Relaxed surfaces of BaGeSb2 (I-42d)

Miller indices refer to the conventional cell with roughly a = 8.0 Å, c = 8.5 Å. A slab's termination, or an adsorbate's site, needn't be the most stable one. Unless it was free, the lattice is the bulk crystal's, which may come from another functional.

A (110) slab (6 Ba, 6 Ge and 12 Sb atoms), relaxed in r2SCAN:
24
Lattice="7.1337 0 0 -2.0142 6.8435 0 0 0 31.0722" pbc="T T F"
Sb 6.743 0.424 7.845
Ba -0.594 4.016 8.399
Ge 2.109 6.718 8.477
Sb 2.153 1.847 8.791
Sb 1.391 5.742 10.83
Ge 2.329 3.261 11.161
Ba 4.911 6.833 11.357
Sb 4.96 2.99 11.485
Sb 1.345 2.627 13.536
Ge 5.917 3.17 13.985
Ba 1.295 6.512 14.213
Sb 4.654 5.394 14.726
Sb 5.661 1.972 16.346
Ba 2.303 3.09 16.86
Ge 4.91 6.592 17.088
Sb 0.338 6.049 17.536
Sb 3.953 6.412 19.587
Ba 5.918 3.411 19.715
Ge 1.322 6.683 19.911
Sb 2.398 2.32 20.243
Sb 1.145 5.269 22.281
Ge 3.116 3.296 22.595
Ba 0.413 0.594 22.674
Sb 5.735 3.845 23.227

A (101) slab (6 Ba, 6 Ge and 12 Sb atoms), relaxed in r2SCAN with the first 11 atoms held:
24
Lattice="7.1337 0 0 2.5598 6.6586 0 0 0 32.6784" pbc="T T F"
Ba 9.148 6.284 13.037
Sb 5.338 5.266 13.771
Ba 3.021 2.075 14.505
Sb 6.345 1.909 15.748
Ge 6.588 4.526 15.972
Sb 1.984 4.664 16.706
Ge 0.461 0.317 17.44
Sb 5.551 6.263 17.664
Ba 4.028 2.767 18.908
Sb 7.352 1.75 19.642
Ba 7.595 5.217 20.375
Sb 6.467 1.533 8.396
Ba 7.908 4.788 8.932
Sb 4.292 5.371 9.824
Ge 1.681 1.363 9.94
Sb 4.549 1.482 10.505
Ge 5.567 3.772 11.592
Sb 8.105 3.009 11.943
Sb 3.908 5.107 21.494
Ge 1.528 1.118 21.877
Sb 4.141 1.297 22.316
Ge 4.803 3.534 23.57
Sb 7.432 2.797 23.68
Ba 9.228 5.916 24.221

A (112) slab (8 Ba, 8 Ge and 16 Sb atoms), relaxed in r2SCAN with the first 16 atoms held:
32
Lattice="7.1337 0 0 0 11.4244 0 0 0 27.2177" pbc="T T F"
Sb 6.831 2.36 11.322
Sb 3.264 6.208 11.322
Sb 0.491 9.064 11.916
Sb 4.058 10.929 11.916
Ge 6.588 0 12.474
Ba 3.021 2.856 12.474
Ba 6.588 5.712 12.474
Ge 3.021 8.568 12.474
Sb 0.704 0.496 14.743
Sb 4.271 8.072 14.743
Sb 5.065 3.352 15.338
Sb 1.498 5.216 15.338
Ba 4.028 0 15.896
Ge 0.461 2.856 15.896
Ge 4.028 5.712 15.896
Ba 0.461 8.568 15.896
Ba 0.796 0.379 8.819
Ge 5.727 2.763 8.846
Ge 2.16 5.805 8.846
Ba 4.362 8.19 8.819
Sb 3.086 2.986 8.861
Sb 6.653 5.582 8.861
Sb 4.286 0.262 9.088
Sb 0.719 8.306 9.088
Sb 1.651 2.284 18.315
Sb 5.218 6.285 18.315
Sb 2.555 9.221 18.437
Sb 6.122 10.772 18.437
Ba 5.246 2.706 18.842
Ba 1.679 5.862 18.842
Ge 4.879 8.672 19.587
Ge 1.313 11.32 19.587

A (111) slab (10 Ba, 10 Ge and 20 Sb atoms), relaxed in r2SCAN with the first 16 atoms held:
40
Lattice="11.4244 0 0 5.7122 10.2797 0 0 0 26.8483" pbc="T T F"
Sb 9.064 9.495 11.462
Ge 5.712 0.379 11.643
Ba 11.424 0.379 11.643
Sb 6.208 6.682 11.825
Sb 10.929 6.131 12.649
Ge 8.568 7.295 12.831
Ba 14.281 7.295 12.831
Sb 2.36 3.319 13.012
Sb 9.064 2.768 13.836
Ba 5.712 3.931 14.018
Ge 11.424 3.931 14.018
Sb 11.92 10.235 14.199
Sb 16.641 9.684 15.024
Ba 2.856 0.568 15.205
Ge 8.568 0.568 15.205
Sb 8.072 6.872 15.386
Ba 3.099 1.034 8.197
Sb 16.928 10.113 8.153
Ge 8.97 1.147 8.722
Sb 8.884 7.897 9.022
Sb 11.665 2.779 9.138
Sb 4.035 5.771 9.102
Ba 12.171 6.546 9.201
Ge 6.139 7.629 9.31
Sb 5.174 2.753 10.375
Ba 8.484 4.274 10.427
Sb 13.611 9.661 10.355
Ge 2.63 3.77 10.459
Sb 3.481 5.925 15.843
Ba 11.781 7.299 16.386
Ge 5.56 7.388 16.373
Sb 11.89 3.612 16.717
Sb 4.982 2.67 17.117
Ba 8.3 3.859 17.4
Sb 7.937 0.147 17.819
Sb 8.82 8.556 17.768
Ge 2.882 4.264 17.862
Ba 11.406 0.227 18.319
Ge 5.473 0.669 18.685
Sb 6.601 7.12 18.834
